Relaxed surfaces of CaHoV2O6 (Pc)

Miller indices refer to the conventional cell with roughly a = 5.3 Å, b = 5.6 Å, c = 9.3 Å, beta = 124.5°. A slab's termination, or an adsorbate's site, needn't be the most stable one. Unless it was free, the lattice is the bulk crystal's, which may come from another functional.

A (010) slab (8 Ca, 8 Ho, 48 O and 16 V atoms), relaxed in r2SCAN with the first 32 atoms held:
80
Lattice="7.4983 0 0 -0.083 10.5366 0 0 0 25.7356" pbc="T T F"
Ho 3.735 0.168 11.148
Ho 3.694 5.436 11.148
O 0.022 2.3 11.356
O -0.019 7.568 11.356
V 1.837 2.7 11.511
V 5.599 2.712 11.517
V 1.795 7.968 11.511
V 5.558 7.98 11.517
O 3.655 3.254 11.644
O 3.614 8.523 11.644
Ca 7.494 0.018 11.792
Ca 7.453 5.286 11.792
O 2.229 1.09 12.576
O 5.218 1.095 12.571
O 2.187 6.358 12.576
O 5.177 6.363 12.571
O 1.447 3.734 13.169
O 5.952 3.722 13.159
O 1.405 9.003 13.169
O 5.91 8.99 13.159
Ca 3.727 2.627 13.943
Ca 3.686 7.895 13.943
O 7.427 0.611 14.116
O 7.386 5.879 14.116
V 1.87 0.064 14.223
V 5.61 0.054 14.225
V 1.828 5.332 14.223
V 5.568 5.322 14.225
O 3.754 4.912 14.382
O 3.713 10.18 14.382
Ho 7.462 2.803 14.603
Ho 7.421 8.072 14.603
O 5.837 3.646 7.846
O 1.605 3.725 7.838
O 5.796 8.914 7.846
O 1.563 8.994 7.838
O 0.013 0.61 8.548
Ca 3.747 2.766 8.541
O -0.028 5.878 8.548
Ca 3.706 8.034 8.542
V 5.641 5.198 8.734
V 5.599 10.466 8.734
O 3.692 5.056 8.84
V 1.696 5.187 8.77
O 3.65 10.324 8.84
V 1.654 10.455 8.77
Ho 7.431 2.734 9.105
Ho 7.39 8.003 9.105
O 2.158 1.655 9.837
O 2.116 6.923 9.838
O 5.311 1.658 9.902
O 5.269 6.926 9.902
O 1.512 4.328 10.403
O 5.905 4.293 10.422
O 1.47 9.597 10.403
O 5.864 9.561 10.422
O 2.168 1.644 15.327
O 5.276 1.667 15.307
O 2.126 6.912 15.327
O 5.235 6.935 15.307
O 5.914 4.254 15.852
O 5.873 9.523 15.852
O 1.575 4.215 15.973
O 1.533 9.483 15.973
Ho 3.789 0.008 16.651
Ho 3.747 5.276 16.651
O 7.475 2.365 16.907
V 1.995 2.504 16.947
O 7.434 7.633 16.907
V 1.954 7.772 16.947
V 5.547 2.479 16.998
V 5.506 7.747 16.998
Ca 7.469 0.072 17.226
O 3.741 3.185 17.245
Ca 7.428 5.341 17.226
O 3.7 8.453 17.245
O 5.358 0.939 17.907
O 2.104 1.06 17.897
O 5.317 6.208 17.907
O 2.062 6.329 17.897

A (011) slab (12 Ca, 12 Ho, 72 O and 24 V atoms), relaxed in r2SCAN with the first 52 atoms held:
120
Lattice="10.5369 0 0 -5.2433 9.2883 0 0 0 28.855" pbc="T T F"
Ho -0.105 0.793 11.954
Ho 5.164 0.793 11.954
O -0.552 5.259 12.101
O 4.716 5.259 12.101
O -3.664 7.063 12.249
O 1.605 7.063 12.249
O -1.013 8.028 12.221
O 4.255 8.028 12.221
O 2.077 0.454 12.322
O 7.345 0.454 12.322
Ho -2.744 5.014 12.525
Ho 2.524 5.014 12.525
O 1.088 3.054 12.627
O 6.356 3.054 12.627
V 0.01 6.758 13.332
V 5.278 6.758 13.332
V 2.635 2.094 13.366
V 7.903 2.094 13.366
O 4.249 1.154 13.983
O 9.517 1.154 13.983
Ca -2.538 8.438 14.216
Ca 2.73 8.438 14.216
O 3.062 3.737 14.369
O 8.331 3.737 14.369
O 1.1 5.531 14.423
O 6.368 5.531 14.423
O -1.517 6.342 14.472
O 3.752 6.342 14.472
O 0.446 8.215 14.597
O 5.714 8.215 14.597
Ca 0.076 3.444 14.695
Ca 5.344 3.444 14.695
O 1.627 1.414 14.904
O 6.896 1.414 14.904
V 0.025 0.486 15.544
V 5.293 0.486 15.544
V -2.592 5.111 15.569
V 2.676 5.111 15.569
O -1.513 8.803 16.299
O 3.756 8.803 16.299
Ho -0.045 6.841 16.386
Ho 5.223 6.841 16.386
O -0.518 2.019 16.533
O 4.75 2.019 16.533
O 1.639 3.823 16.681
O 6.907 3.823 16.681
O -0.979 4.788 16.652
O 4.289 4.788 16.652
O -3.132 6.503 16.754
O 2.136 6.503 16.754
Ho 2.558 1.774 16.957
Ho 7.826 1.774 16.957
O -0.573 8.995 7.576
O 4.695 8.994 7.576
O -3.147 6.238 7.707
O 2.122 6.238 7.707
O 1.766 1.059 8.028
O 7.034 1.059 8.028
Ho -2.54 8.408 8.189
Ho 2.728 8.408 8.19
V 0.2 0.584 8.823
V 5.468 0.585 8.823
V -2.557 5.389 9.067
V 2.711 5.389 9.067
O -1.201 4.297 9.346
O 4.067 4.297 9.346
Ca 2.664 2.304 9.755
Ca 7.933 2.304 9.755
O -2.046 6.927 9.907
O 3.222 6.927 9.908
O -4.199 8.617 9.894
O 1.069 8.617 9.894
O 8.978 0.25 10.021
O 3.709 0.25 10.021
O 0.369 2.052 10.061
O 5.638 2.052 10.061
O 1.536 4.695 10.359
O 6.804 4.695 10.359
Ca 0.109 6.648 10.38
Ca 5.377 6.648 10.38
V -0.066 3.684 11.041
V 5.202 3.685 11.041
V -2.613 8.357 11.171
V 2.655 8.357 11.171
O 3.692 2.74 11.828
O 8.96 2.74 11.828
O -4.148 9.097 17.083
O 1.12 9.097 17.083
V 0.091 3.498 17.715
V 5.36 3.498 17.715
V -2.605 8.147 17.826
V 2.663 8.147 17.826
Ca -2.403 5.216 18.538
Ca 2.865 5.216 18.538
O -0.969 7.126 18.54
O 4.3 7.126 18.54
O 3.116 0.508 18.831
O 8.384 0.508 18.831
O 1.184 2.28 18.87
O 6.452 2.28 18.87
O -1.45 3.211 18.962
O 3.819 3.211 18.963
O 0.723 4.882 19.017
O 5.992 4.882 19.016
Ca 0.131 0.236 19.127
Ca 5.399 0.236 19.127
O -3.672 7.509 19.453
O 1.597 7.509 19.453
V 0.207 6.438 19.816
V 5.476 6.438 19.816
V 2.974 1.955 20.053
V 8.242 1.955 20.053
Ho 0.223 3.423 20.705
Ho 5.491 3.423 20.705
O -0.743 1.496 20.867
O 4.526 1.496 20.867
O -0.405 5.604 21.173
O 4.864 5.604 21.174
O 2.186 2.856 21.302
O 7.455 2.857 21.301

A (012) slab (16 Ca, 16 Ho, 96 O and 32 V atoms), relaxed in r2SCAN with the first 56 atoms held:
160
Lattice="10.5369 0 0 -0.0089 13.2888 0 0 0 27.4346" pbc="T T F"
O 2.068 11.844 11.435
O 7.336 11.844 11.435
Ca 0.042 5.114 11.571
Ca 5.31 5.114 11.571
O 3.697 0.876 11.774
O 8.965 0.876 11.774
O 1.066 7.173 12.012
O 6.334 7.173 12.012
O 3.718 7.921 12.328
O 8.986 7.921 12.328
O 1.088 0.904 12.589
O 6.356 0.904 12.589
O 4.716 3.159 12.829
O 9.985 3.159 12.829
Ca 2.696 9.982 12.786
Ca 7.965 9.982 12.786
V 2.642 6.395 12.951
V 7.911 6.395 12.951
V 2.626 13.042 12.966
V 7.895 13.042 12.966
Ho 2.524 2.786 13.147
Ho 7.792 2.786 13.147
O 0.412 9.645 13.07
O 5.68 9.645 13.07
O 4.24 11.95 13.234
O 9.508 11.95 13.234
O 1.605 4.81 13.57
O 6.873 4.81 13.57
O 4.255 5.729 13.865
O 9.524 5.729 13.865
O 1.619 11.888 14.189
O 6.887 11.888 14.189
Ho 5.189 7.753 14.299
Ho 10.457 7.753 14.299
O 3.062 0.967 14.46
O 8.331 0.967 14.46
V 0.01 4.161 14.489
V 5.278 4.161 14.489
O 2.102 7.312 14.532
O 7.37 7.312 14.532
V 0.016 10.799 14.483
V 5.284 10.799 14.483
Ca 0.076 0.582 14.669
Ca 5.344 0.582 14.669
O 3.722 9.632 14.871
O 8.99 9.632 14.871
O 1.1 2.641 15.109
O 6.368 2.641 15.109
O 3.752 3.389 15.425
O 9.02 3.389 15.425
O 1.113 9.661 15.686
O 6.381 9.661 15.686
Ca 2.73 5.45 15.883
Ca 7.998 5.45 15.883
O 4.741 11.915 15.927
O 10.01 11.915 15.927
O 4.822 1.08 7.318
O 10.093 1.075 7.316
O 0.558 7.586 7.318
O 5.835 7.581 7.319
Ho 5.2 3.08 8.145
Ho 10.463 3.078 8.142
O 4.089 5.059 8.135
O 9.356 5.06 8.138
O 3.09 10.034 8.269
O 8.34 10.029 8.269
O 7.275 3.05 8.389
O 1.999 3.053 8.39
V 5.202 6.443 8.373
V 10.47 6.444 8.373
Ca 0.044 9.548 8.422
Ca 5.328 9.548 8.419
V 5.143 13.097 8.437
V 10.416 13.095 8.437
O 0.961 11.699 8.739
O 6.228 11.704 8.742
O 8.949 12.528 9.349
O 1.257 5.668 9.405
O 6.522 5.662 9.407
O 3.677 12.531 9.351
V 2.677 4.247 9.716
V 7.946 4.245 9.717
O 4.599 7.654 9.676
O 9.865 7.652 9.678
V 2.648 10.868 9.655
V 7.915 10.87 9.658
Ca 2.632 1.267 9.82
Ca 7.9 1.263 9.821
O 0.419 0.822 9.878
O 5.686 0.824 9.878
O 4.238 3.115 10.062
O 9.508 3.113 10.062
Ho 2.49 7.366 10.215
Ho 7.756 7.364 10.214
O 1.512 9.347 10.342
O 6.782 9.347 10.347
O 4.187 10.259 10.731
O 9.458 10.258 10.728
O 1.602 3.119 11.1
O 6.87 3.118 11.099
O 3.114 5.482 11.227
O 8.383 5.482 11.228
Ho 5.157 12.246 11.286
Ho 10.427 12.246 11.287
V 5.258 2.052 11.429
V 10.527 2.051 11.429
V 5.226 8.692 11.385
V 10.495 8.69 11.385
V 2.66 8.497 16.022
V 7.929 8.498 16.022
V 2.629 1.836 16.072
V 7.898 1.836 16.072
O 0.54 5.044 16.212
O 5.809 5.045 16.212
Ho 2.534 11.563 16.179
Ho 7.804 11.563 16.178
O 4.271 7.383 16.344
O 9.54 7.383 16.343
O 1.575 0.24 16.758
O 6.845 0.241 16.76
O 4.199 1.164 17.131
O 9.467 1.164 17.134
Ho 5.183 3.157 17.203
Ho 10.452 3.157 17.204
O 1.642 7.427 17.31
O 6.911 7.428 17.31
Ca 0.009 9.273 17.603
Ca 5.277 9.275 17.603
O 3.081 9.695 17.645
O 8.351 9.695 17.644
V 0.107 6.289 17.716
V 5.376 6.29 17.715
O 2.025 2.88 17.774
O 7.292 2.881 17.773
V 0.053 12.979 17.86
V 5.32 12.977 17.857
O 3.965 4.859 18.02
O 9.234 4.857 18.021
O 1.049 11.286 18.117
O 6.32 11.288 18.118
O 3.624 12.137 18.682
O 8.894 12.139 18.685
O 4.709 7.485 19.042
O 9.975 7.484 19.042
V 2.525 10.752 19.046
V 7.796 10.753 19.046
Ca 2.747 1.003 19.054
Ca 8.006 1.002 19.051
V 2.635 4.121 19.064
V 7.903 4.12 19.065
O 0.515 0.494 19.248
O 5.772 0.496 19.247
Ho 2.63 7.538 19.245
Ho 7.897 7.539 19.246
O 1.551 5.536 19.271
O 6.82 5.536 19.27
O 3.238 2.989 20.139
O 8.502 2.985 20.139
O 2.236 9.483 20.18
O 7.506 9.484 20.18
